Relaxed structures from a DFT study of these cases:
- an O vacancy with added H near the interface of Al2O3 on Si(001)
- an O vacancy near the interface of Al2O3 on Si(001)

They can include metastable forms and reference structures, such as a clean host or a free molecule. Learned potentials proposed many of the starting structures, and made any amorphous part.

A periodic cell (Al54H5O92Si104, net moment 1 μB), relaxed in r2SCAN:
255
Lattice="10.8885 0 0 0 10.8885 0 0.0498 0.3116 31.9149" pbc="T T T"
O 4.055 7.105 0.088
Si 8.377 2.582 0.546
Si 0.254 5.306 0.505
Si 5.122 5.93 0.523
Si 6.016 10.445 0.486
Si 7.751 8.781 0.621
Si 10.706 0.435 0.681
Si 2.582 3.21 0.666
Si 3.06 8.266 0.692
Si 6.877 1.348 1.839
Si 1.398 6.976 1.786
Si 6.825 6.987 1.817
Si 1.452 1.566 1.927
Si 9.586 4.174 1.855
Si 9.504 9.703 1.88
Si 4.117 4.356 1.97
Si 4.324 9.691 1.983
Si 5.531 2.859 3.14
Si 8.229 5.609 3.139
Si 2.861 0.178 3.212
Si 0.055 8.327 3.16
Si 8.223 0.151 3.341
Si 0.032 2.87 3.301
Si 2.724 5.679 3.295
Si 5.563 8.284 3.352
Si 6.879 4.242 4.522
Si 9.578 6.974 4.546
Si 1.438 9.696 4.53
Si 4.173 1.557 4.583
Si 1.402 4.265 4.626
Si 9.591 1.52 4.664
Si 4.126 6.979 4.654
Si 6.898 9.657 4.692
Si 0.097 0.148 5.947
Si 5.516 5.585 5.93
Si 5.511 0.18 5.969
Si 2.792 2.898 5.951
Si 8.221 2.919 5.953
Si 0.043 5.633 5.955
Si 8.268 8.303 5.998
Si 2.773 8.364 5.96
Si 1.437 1.523 7.318
Si 6.877 1.549 7.32
Si 4.159 4.251 7.306
Si 9.583 4.27 7.324
Si 6.87 6.945 7.322
Si 1.423 6.992 7.315
Si 4.137 9.709 7.327
Si 9.632 9.692 7.323
Si 2.786 0.169 8.695
Si 8.26 0.182 8.659
Si 0.061 2.889 8.67
Si 5.512 2.908 8.673
Si 2.805 5.623 8.656
Si 8.234 5.615 8.699
Si 5.509 8.334 8.671
Si 0.086 8.351 8.689
Si 4.158 1.541 10.016
Si 6.876 4.25 10.05
Si 1.436 4.262 10.007
Si 9.595 7.012 10.03
Si 6.892 9.712 10.009
Si 9.594 1.534 10.066
Si 4.16 6.965 10.051
Si 1.426 9.7 10.073
Si 0.076 5.643 11.346
Si 0.059 0.168 11.442
Si 5.551 0.21 11.352
Si 2.787 2.885 11.36
Si 8.203 2.882 11.427
Si 5.562 5.632 11.419
Si 2.791 8.322 11.409
Si 8.243 8.373 11.399
Si 4.201 4.197 12.693
Si 9.575 4.321 12.684
Si 4.21 9.72 12.663
Si 6.856 1.512 12.835
Si 1.436 1.553 12.762
Si 1.408 6.958 12.769
Si 6.931 7.018 12.796
Si 9.551 9.722 12.829
Si 2.871 0.146 14.038
Si 10.887 2.961 14.02
Si 2.853 5.546 13.996
Si 10.898 8.308 14.145
Si 5.565 8.451 14.081
Si 5.479 2.873 14.188
Si 8.305 5.65 14.16
Si 8.179 0.184 14.272
Si 4.171 7.015 15.246
Si 1.474 4.207 15.344
Si 1.452 9.712 15.343
Si 9.527 1.708 15.501
Si 6.874 4.297 15.46
Si 4.121 1.462 15.579
Si 9.614 6.978 15.664
Si 6.798 9.715 15.703
Si 0.476 0.642 16.392
Si 2.176 2.304 16.576
Si 5.705 5.935 16.62
Si 2.686 8.178 16.599
Si 0.54 5.831 16.718
Si 8.024 2.887 16.926
Si 7.974 8.118 17.019
Si 5.6 0.413 17.137
H 6.797 1.508 17.139
O 1.594 7.042 17.136
O 6.857 6.924 17.301
H 4.935 5.337 17.731
H 0.163 0.331 17.822
O 3.593 8.759 17.799
O 2.153 2.378 18.248
O 0.44 5.064 18.169
O 8.489 8.75 18.41
O 8.178 3.247 18.479
O 5.289 0.387 18.848
Al 1.556 0.856 19.25
Al 0.98 3.633 19.239
O 1.488 10.027 19.279
Al 3.724 8.246 19.441
O 8.691 0.558 19.624
O 5.423 7.608 19.591
Al 6.938 0.765 19.693
O 0.275 2.041 19.669
O 2.417 4.65 19.671
Al 1.125 6.051 19.734
O 5.367 4.694 19.839
O 7.904 5.554 19.873
Al 6.246 6.135 20.014
O 2.237 7.463 19.986
Al 8.629 9.536 19.978
O 10.681 7.223 20.091
Al 7.609 3.733 20.162
O 6.536 2.29 20.372
Al 0.853 8.779 20.353
O 2.811 1.049 20.524
O 0.106 4.72 20.508
O 6.923 10.06 20.512
Al 4.333 11.064 20.483
Al 9.788 1.544 20.632
Al 3.863 4.415 20.595
Al 9.165 6.511 20.72
O 4.242 9.358 20.731
O 10.168 9.635 20.81
O 8.14 8.01 21.113
Al 5.96 8.615 21.058
O 9.036 3.069 21.18
O 4.077 3.014 21.657
O 6.079 6.649 21.77
O 5.218 0.696 21.927
Al 2.67 1.972 22.033
O 3.413 5.502 22.016
O 10.59 0.91 22.057
Al 5.804 2.485 22.113
O 6.901 4.041 22.078
O 1.376 9.214 22.122
Al 10.499 4.35 22.16
O 1.434 3.239 22.263
O 9.087 5.606 22.274
Al 10.625 10.012 22.523
Al 4.656 6.451 22.774
O 6.179 9.09 22.803
O 7.35 1.632 22.918
Al 8.233 8.387 22.892
Al 6.66 10.882 22.907
Al 8.311 3.09 22.978
Al 2.176 4.672 22.982
O 0.721 5.619 23.049
Al 7.241 5.535 23.121
O 10.012 8.29 23.205
O 8.342 10.167 23.243
O 3.962 7.923 23.309
O 2.091 0.992 23.357
Al 2.424 8.755 23.417
O 10.052 3.116 23.487
Al 0.319 1.708 23.614
O 5.286 2.712 23.977
O 5.49 5.54 23.992
Al 10.907 6.974 23.969
O 7.659 7.111 23.97
O 7.937 4.303 24.337
Al 4.974 9.169 24.292
O 10.697 10.822 24.262
O 2.973 4.073 24.408
O 5.755 10.814 24.526
O 1.463 7.843 24.599
O 3.216 9.821 24.642
Al 4.733 4.183 24.713
Al 9.082 10.459 24.843
Al 2.173 0.448 25.1
Al 5.084 1.406 25.104
O 1.012 2.019 25.376
O 10.242 6.135 25.365
Al 8.859 5.04 25.604
O 3.452 1.579 25.718
Al 7.377 7.652 25.654
O 5.69 8.267 25.664
O 8.524 9.025 25.711
Al 2.29 3.157 25.874
O 8.541 0.597 26.188
Al 1.963 8.401 26.239
O 1.447 10.192 26.424
O 4.465 4.331 26.487
O 1.838 4.92 26.511
O 7.707 6.077 26.455
O 5.873 2.017 26.574
O 9.864 4.207 26.823
O 3.447 7.429 26.778
Al 0.27 5.715 26.922
Al 3.367 5.69 27.076
Al 7.347 1.361 27.186
O 0.771 7.493 27.203
Al 5.172 8.096 27.435
Al 8.211 9.733 27.377
Al 4.707 2.852 27.681
O 7.236 8.27 27.701
Al 0.402 10.85 27.723
O 2.707 2.898 27.757
Al 9.668 2.961 28.004
O 9.931 9.707 27.951
O 7.956 2.634 28.187
Al 7.602 6.569 28.181
O 7.038 10.873 28.217
O 10.602 1.498 28.341
O 5.637 6.522 28.262
O 4.668 9.415 28.391
O 9.422 6.867 28.538
Al 10.621 8.117 28.502
O 0.516 5.202 28.685
O 4.411 1.339 28.766
Al 1.898 4.177 28.948
O 3.301 5.268 28.861
O 1.785 10.92 28.916
Al 2.683 1.525 28.951
O 5.585 3.761 28.959
Al 5.44 10.745 29.124
O 7.949 5.204 29.297
Al 4.99 5.385 29.423
Al 7.267 3.62 29.536
Al 9.803 5.39 29.621
O 9.906 3.5 29.688
O 1.635 2.657 29.924
O 0.558 8.563 29.896
Al 10.833 2.048 30.188
Al 1.399 9.928 30.369
O 5.71 10.936 30.834
O 0.387 0.405 31.028
O 5.537 5.548 31.03
H 8.224 8.726 31.148
O 7.537 3.149 31.154
O 10.296 6.018 31.155
H 3.462 2.916 31.5
O 2.647 9.621 31.468
O 9.791 1.977 31.878
O 1.527 4.58 31.905

A periodic cell (Al54H5O92Si104, net moment 1 μB), relaxed in r2SCAN:
255
Lattice="10.8885 0 0 0 10.8885 0 0.0498 0.3116 31.9149" pbc="T T T"
O 4.05 7.099 0.09
Si 0.243 5.297 0.505
Si 5.121 5.931 0.535
Si 6.008 10.425 0.501
Si 8.367 2.572 0.562
Si 7.746 8.766 0.626
Si 10.693 0.421 0.686
Si 2.573 3.205 0.655
Si 3.051 8.258 0.694
Si 6.869 1.331 1.847
Si 1.392 6.962 1.785
Si 6.823 6.976 1.829
Si 1.447 1.554 1.919
Si 9.585 4.159 1.862
Si 9.498 9.686 1.884
Si 4.111 4.344 1.964
Si 4.316 9.674 1.993
Si 5.522 2.845 3.138
Si 8.226 5.591 3.144
Si 2.853 0.165 3.21
Si 0.05 8.311 3.16
Si 8.219 0.133 3.344
Si 0.03 2.85 3.302
Si 2.719 5.662 3.292
Si 5.557 8.267 3.359
Si 6.874 4.22 4.522
Si 9.577 6.955 4.546
Si 1.435 9.679 4.528
Si 4.168 1.541 4.579
Si 1.401 4.246 4.622
Si 9.589 1.498 4.665
Si 4.123 6.956 4.655
Si 6.896 9.638 4.693
Si 0.096 0.126 5.947
Si 2.79 2.878 5.947
Si 0.043 5.613 5.948
Si 5.514 5.563 5.93
Si 5.509 0.161 5.96
Si 8.216 2.895 5.952
Si 2.771 8.343 5.954
Si 8.267 8.282 5.995
Si 1.44 1.5 7.313
Si 6.872 1.521 7.318
Si 4.158 4.225 7.303
Si 9.585 4.245 7.312
Si 6.872 6.922 7.317
Si 1.424 6.967 7.308
Si 4.14 9.688 7.312
Si 9.632 9.665 7.319
Si 8.259 0.153 8.65
Si 2.803 5.597 8.648
Si 2.795 0.145 8.679
Si 0.061 2.867 8.658
Si 5.507 2.878 8.666
Si 8.24 5.589 8.684
Si 0.089 8.321 8.681
Si 5.51 8.313 8.655
Si 4.154 1.514 10.016
Si 9.595 1.507 10.047
Si 1.431 4.239 10.001
Si 6.886 4.218 10.026
Si 4.162 6.944 10.028
Si 9.606 6.973 10.022
Si 1.443 9.671 10.048
Si 6.897 9.678 10
Si 5.562 0.185 11.338
Si 2.77 2.857 11.347
Si 0.081 0.147 11.398
Si 8.213 2.859 11.405
Si 0.08 5.611 11.353
Si 5.574 5.607 11.373
Si 2.787 8.284 11.385
Si 8.251 8.331 11.373
Si 4.198 4.191 12.636
Si 4.209 9.684 12.62
Si 9.577 4.279 12.691
Si 1.415 1.53 12.755
Si 6.876 1.497 12.811
Si 1.415 6.929 12.772
Si 6.949 6.959 12.763
Si 9.6 9.675 12.762
Si 10.885 2.935 14.044
Si 2.866 5.515 13.973
Si 5.571 8.385 13.99
Si 2.85 11.001 13.96
Si 5.468 2.881 14.111
Si 10.902 8.275 14.136
Si 8.27 0.148 14.161
Si 8.32 5.616 14.158
Si 4.197 6.981 15.215
Si 1.505 4.174 15.342
Si 1.473 9.679 15.308
Si 4.083 1.463 15.444
Si 6.837 4.305 15.449
Si 9.553 1.631 15.529
Si 6.937 9.601 15.498
Si 9.638 6.926 15.677
Si 0.535 0.589 16.433
H 6.855 1.555 16.35
Si 2.728 8.159 16.545
Si 2.202 2.272 16.552
Si 5.694 5.947 16.649
Si 5.738 0.345 16.653
Si 0.604 5.815 16.714
Si 7.848 2.728 16.849
Si 7.993 8.081 16.996
O 1.637 7.043 17.138
O 6.81 6.964 17.361
O 3.624 8.802 17.717
H 4.922 5.341 17.754
H 0.289 0.246 17.88
O 2.236 2.385 18.23
O 0.535 5.057 18.18
O 5.85 0.437 18.259
O 8.505 8.764 18.358
O 7.558 2.736 18.479
Al 1.721 0.882 19.301
Al 1.094 3.633 19.257
Al 7.134 0.984 19.37
Al 3.385 8.8 19.426
O 1.788 9.995 19.429
O 8.853 0.54 19.45
O 0.389 2.033 19.71
O 2.51 4.682 19.718
Al 1.187 6.072 19.734
O 7.867 5.515 19.808
O 5.501 4.678 19.905
O 5.271 7.707 19.858
Al 8.646 9.583 19.916
O 2.228 7.559 20.027
Al 6.26 6.281 20.084
O 10.692 7.192 20.084
Al 7.219 3.746 20.174
O 6.06 1.982 20.423
Al 0.835 8.748 20.416
O 4.364 9.928 20.412
O 2.944 1.297 20.537
O 0.152 4.691 20.503
O 7.01 10.279 20.458
Al 4.644 0.759 20.646
Al 9.807 1.55 20.553
Al 3.946 4.467 20.676
Al 9.149 6.466 20.651
O 10.206 9.654 20.761
Al 5.839 9.024 20.886
O 8.734 2.901 20.953
O 8.179 8.019 21.029
O 4.116 3.116 21.837
O 6.23 6.462 21.868
O 10.52 0.919 22.041
O 3.492 5.595 22.04
Al 2.671 2.077 22.111
O 6.841 3.955 22.076
Al 10.657 4.475 22.206
O 9.119 5.552 22.207
O 1.362 9.24 22.158
O 1.502 3.389 22.29
O 5.076 0.761 22.36
Al 5.766 2.489 22.406
Al 10.593 10.03 22.515
O 6.108 9.157 22.692
Al 8.345 3.096 22.822
Al 4.76 6.526 22.796
Al 8.213 8.364 22.805
O 7.37 1.644 23.002
Al 2.276 4.781 23.034
Al 6.668 10.91 23.004
Al 7.243 5.521 23.11
O 0.803 5.732 23.074
O 10.003 8.304 23.172
O 2.009 1.042 23.346
O 10.075 3.142 23.309
O 3.967 7.978 23.286
O 8.308 10.126 23.265
Al 2.425 8.792 23.444
Al 0.259 1.697 23.611
O 7.683 7.125 23.947
Al 10.912 7.044 24.003
O 5.497 5.585 24.074
O 5.353 2.766 24.177
O 7.995 4.304 24.267
Al 4.966 9.212 24.292
O 10.648 10.843 24.26
O 3.003 4.118 24.466
O 1.46 7.907 24.639
O 3.227 9.895 24.615
O 5.837 10.783 24.67
Al 4.751 4.248 24.828
Al 9.049 10.433 24.863
Al 2.139 0.477 25.093
Al 5.072 1.374 25.187
O 0.967 2.06 25.369
O 10.247 6.143 25.36
Al 8.854 5.044 25.577
Al 7.368 7.647 25.626
O 5.675 8.247 25.637
O 3.413 1.591 25.714
O 8.538 8.996 25.742
Al 2.267 3.174 25.895
O 8.515 0.566 26.221
Al 1.942 8.412 26.294
O 7.693 6.069 26.433
O 1.423 10.209 26.421
O 1.825 4.933 26.538
O 4.456 4.349 26.582
O 5.822 1.972 26.675
O 9.847 4.209 26.811
O 3.426 7.44 26.803
Al 0.249 5.714 26.939
Al 3.344 5.704 27.137
Al 7.328 1.337 27.229
O 0.747 7.494 27.23
Al 5.174 8.097 27.427
Al 8.193 9.719 27.397
O 7.199 8.258 27.699
Al 0.373 10.848 27.734
Al 4.676 2.849 27.754
O 2.678 2.894 27.786
Al 9.649 2.967 28.003
O 9.913 9.699 27.982
O 7.939 2.635 28.194
Al 7.576 6.555 28.167
O 10.579 1.499 28.341
O 5.606 6.509 28.261
O 7.035 10.854 28.267
O 4.652 9.423 28.366
O 9.396 6.859 28.535
Al 10.594 8.109 28.532
O 0.489 5.192 28.698
O 4.368 1.33 28.825
O 3.272 5.269 28.918
O 1.753 10.9 28.924
Al 2.642 1.512 28.977
O 5.564 3.753 29.015
Al 1.87 4.173 28.999
Al 5.416 10.736 29.145
O 7.927 5.198 29.291
Al 4.977 5.387 29.451
Al 7.255 3.614 29.555
Al 9.774 5.385 29.631
O 9.877 3.495 29.692
O 1.595 2.641 29.948
O 0.537 8.535 29.927
Al 10.792 2.036 30.2
Al 1.372 9.91 30.383
O 5.691 10.908 30.851
O 0.356 0.387 31.029
O 5.556 5.565 31.042
O 7.528 3.149 31.172
O 10.272 6.009 31.163
H 8.212 8.71 31.152
H 3.452 2.918 31.485
O 2.634 9.613 31.47
O 9.776 1.965 31.883
O 1.519 4.578 31.888

A periodic cell (Al54H5O92Si104, net moment 1 μB), relaxed in r2SCAN:
255
Lattice="10.8885 0 0 0 10.8885 0 0.0498 0.3116 31.9149" pbc="T T T"
O 1.418 4.237 0.041
O 4.017 7.097 0.11
Si 0.207 5.289 0.523
Si 5.09 5.927 0.536
Si 5.99 10.417 0.502
Si 8.352 2.575 0.552
Si 7.723 8.757 0.639
Si 10.674 0.437 0.682
Si 2.539 3.187 0.682
Si 3.024 8.252 0.725
Si 6.845 1.334 1.838
Si 1.358 6.958 1.798
Si 6.787 6.975 1.842
Si 1.415 1.548 1.949
Si 9.541 4.164 1.876
Si 9.475 9.695 1.88
Si 4.083 4.34 1.97
Si 4.296 9.676 2.006
Si 5.494 2.842 3.138
Si 2.823 0.158 3.226
Si 8.185 5.591 3.158
Si 0.017 8.314 3.165
Si 8.188 0.136 3.341
Si 10.878 2.854 3.313
Si 2.686 5.659 3.298
Si 5.527 8.269 3.374
Si 6.832 4.22 4.531
Si 1.397 9.677 4.539
Si 4.136 1.544 4.585
Si 1.363 4.249 4.63
Si 9.538 6.962 4.551
Si 9.546 1.502 4.671
Si 4.084 6.959 4.661
Si 6.864 9.647 4.699
Si 5.47 5.565 5.937
Si 0.052 0.129 5.952
Si 5.471 0.167 5.971
Si 2.752 2.882 5.952
Si 8.171 2.895 5.961
Si 10.891 5.618 5.956
Si 2.729 8.342 5.965
Si 8.229 8.288 6.002
Si 1.395 1.506 7.313
Si 6.827 1.53 7.334
Si 4.111 4.233 7.31
Si 9.538 4.25 7.316
Si 6.826 6.93 7.318
Si 1.378 6.972 7.32
Si 4.096 9.694 7.319
Si 9.588 9.673 7.327
Si 2.743 0.15 8.685
Si 8.214 0.158 8.666
Si 5.457 2.891 8.682
Si 10.9 2.871 8.662
Si 2.755 5.6 8.662
Si 8.19 5.594 8.69
Si 0.038 8.328 8.693
Si 5.465 8.319 8.664
Si 4.096 1.523 10.02
Si 1.374 4.243 10.006
Si 6.833 4.236 10.043
Si 4.115 6.954 10.037
Si 9.549 6.981 10.027
Si 6.843 9.687 10.012
Si 9.551 1.516 10.058
Si 1.386 9.682 10.059
Si 0.019 0.145 11.431
Si 5.501 0.197 11.351
Si 2.705 2.857 11.365
Si 8.166 2.87 11.419
Si 0.024 5.62 11.364
Si 5.514 5.622 11.406
Si 2.742 8.303 11.398
Si 8.193 8.333 11.397
Si 4.128 4.195 12.645
Si 4.148 9.707 12.645
Si 9.522 4.298 12.705
Si 1.358 1.529 12.786
Si 6.814 1.512 12.815
Si 1.362 6.948 12.769
Si 6.881 6.986 12.804
Si 9.53 9.672 12.793
Si 2.806 5.532 13.993
Si 2.822 11.015 14.043
Si 5.399 2.898 14.132
Si 10.8 2.932 14.08
Si 5.508 8.442 14.061
Si 8.175 0.144 14.2
Si 8.249 5.612 14.197
Si 10.86 8.285 14.168
Si 4.123 7.006 15.235
Si 1.452 4.172 15.344
Si 1.399 9.705 15.367
Si 4.13 1.441 15.51
Si 9.416 1.649 15.535
Si 6.761 4.296 15.479
Si 6.807 9.699 15.606
Si 9.586 6.931 15.686
Si 0.406 0.618 16.451
Si 2.172 2.247 16.555
Si 2.655 8.164 16.603
Si 5.637 5.968 16.662
Si 7.565 2.566 16.835
Si 0.542 5.785 16.776
Si 6.025 0.669 16.992
Si 7.947 8.128 17.03
O 1.569 7.024 17.151
O 6.781 6.98 17.334
H 7.452 0.238 17.684
H 4.858 5.401 17.782
O 3.601 8.727 17.763
H 0.159 0.307 17.887
O 2.212 2.377 18.209
O 0.495 5.019 18.226
O 8.518 8.764 18.394
O 7.645 2.785 18.488
O 5.418 0.755 18.563
Al 7.218 1.056 19.321
Al 1.171 3.62 19.289
Al 1.783 0.887 19.364
O 1.638 10.056 19.382
Al 3.655 8.513 19.472
O 8.923 0.604 19.613
O 2.597 4.691 19.615
O 0.475 2.047 19.794
O 7.903 5.573 19.784
Al 1.224 6.069 19.759
O 5.315 7.652 19.776
O 5.543 4.648 19.871
Al 8.67 9.676 19.932
O 2.264 7.537 20.018
Al 6.274 6.222 20.065
O 10.704 7.189 20.06
Al 7.307 3.729 20.187
O 6.946 10.308 20.311
Al 4.818 0.606 20.353
O 3.13 1.249 20.443
Al 0.872 8.787 20.381
O 6.34 2.091 20.503
O 4.392 9.759 20.488
Al 3.984 4.436 20.632
O 0.364 4.669 20.6
Al 9.095 6.637 20.611
Al 9.898 1.614 20.658
O 10.2 9.621 20.828
Al 5.966 8.94 20.902
O 8.898 3.041 21.013
O 8.075 8.129 21.029
O 4.224 3.141 21.795
O 6.193 6.492 21.836
O 3.451 5.55 22.008
O 10.579 0.925 22.134
Al 3.043 1.829 22.124
O 6.921 4.005 22.092
O 1.4 9.174 22.132
O 5.094 0.78 22.195
Al 10.487 4.614 22.151
O 9.082 5.719 22.159
Al 5.851 2.492 22.306
O 1.699 3.082 22.387
Al 10.68 10.007 22.56
O 6.208 9.171 22.696
Al 4.721 6.478 22.773
Al 8.214 8.421 22.848
Al 8.387 3.104 22.874
O 7.403 1.661 23.017
Al 2.257 4.643 22.979
Al 6.685 10.934 23.026
O 0.796 5.638 23.068
Al 7.242 5.555 23.103
O 4.018 7.986 23.229
O 10.004 8.257 23.157
O 2.171 0.841 23.288
O 10.145 3.25 23.258
O 8.363 10.175 23.322
Al 0.564 1.952 23.369
Al 2.443 8.741 23.432
O 7.668 7.145 23.948
O 5.507 5.568 24.042
Al 0.048 7.004 23.977
O 5.329 2.725 24.122
O 8.04 4.338 24.263
Al 4.972 9.175 24.304
O 10.859 10.612 24.32
O 3.014 4.161 24.482
O 1.496 7.815 24.609
O 5.763 10.786 24.613
Al 4.771 4.221 24.789
O 3.191 9.73 24.75
Al 9.208 10.398 24.887
Al 2.01 0.387 25.039
Al 5.017 1.363 25.166
O 0.992 2.09 25.197
O 10.278 6.138 25.363
Al 8.888 5.05 25.59
Al 7.405 7.653 25.635
O 5.713 8.252 25.645
O 3.358 1.521 25.666
Al 2.302 3.115 25.841
O 8.593 8.979 25.758
O 8.575 0.549 26.212
Al 2.018 8.436 26.229
O 7.721 6.072 26.437
O 1.434 10.205 26.486
O 5.822 1.938 26.639
O 4.516 4.329 26.553
O 1.852 4.87 26.623
O 9.877 4.203 26.81
O 3.476 7.416 26.779
Al 0.284 5.735 26.935
Al 3.406 5.686 27.101
Al 7.348 1.321 27.178
O 0.809 7.506 27.208
Al 5.198 8.089 27.428
Al 8.229 9.713 27.399
O 2.734 2.841 27.729
Al 4.718 2.842 27.74
O 7.223 8.262 27.706
Al 0.399 10.828 27.781
Al 9.66 2.952 27.982
O 9.932 9.694 28.017
O 7.948 2.627 28.152
Al 7.603 6.561 28.167
O 7.057 10.856 28.246
O 10.613 1.503 28.33
O 5.641 6.505 28.265
O 4.674 9.411 28.375
O 9.427 6.866 28.528
Al 10.647 8.101 28.515
O 0.496 5.214 28.703
O 4.411 1.332 28.832
Al 1.892 4.174 28.825
O 3.314 5.245 28.876
Al 2.683 1.515 28.97
O 5.601 3.748 29.003
O 1.782 10.914 28.968
Al 5.444 10.731 29.131
O 7.948 5.201 29.289
Al 5.001 5.375 29.439
Al 7.294 3.606 29.528
Al 9.794 5.388 29.619
O 9.871 3.489 29.676
O 1.622 2.687 29.883
O 0.567 8.538 29.927
Al 10.834 2.065 30.177
Al 1.38 9.919 30.402
O 5.696 10.886 30.849
O 0.362 0.415 31.034
O 5.534 5.566 31.048
O 7.522 3.145 31.158
O 10.252 5.999 31.173
H 8.187 8.693 31.168
H 3.404 2.876 31.517
O 2.608 9.632 31.528
O 9.773 1.988 31.891
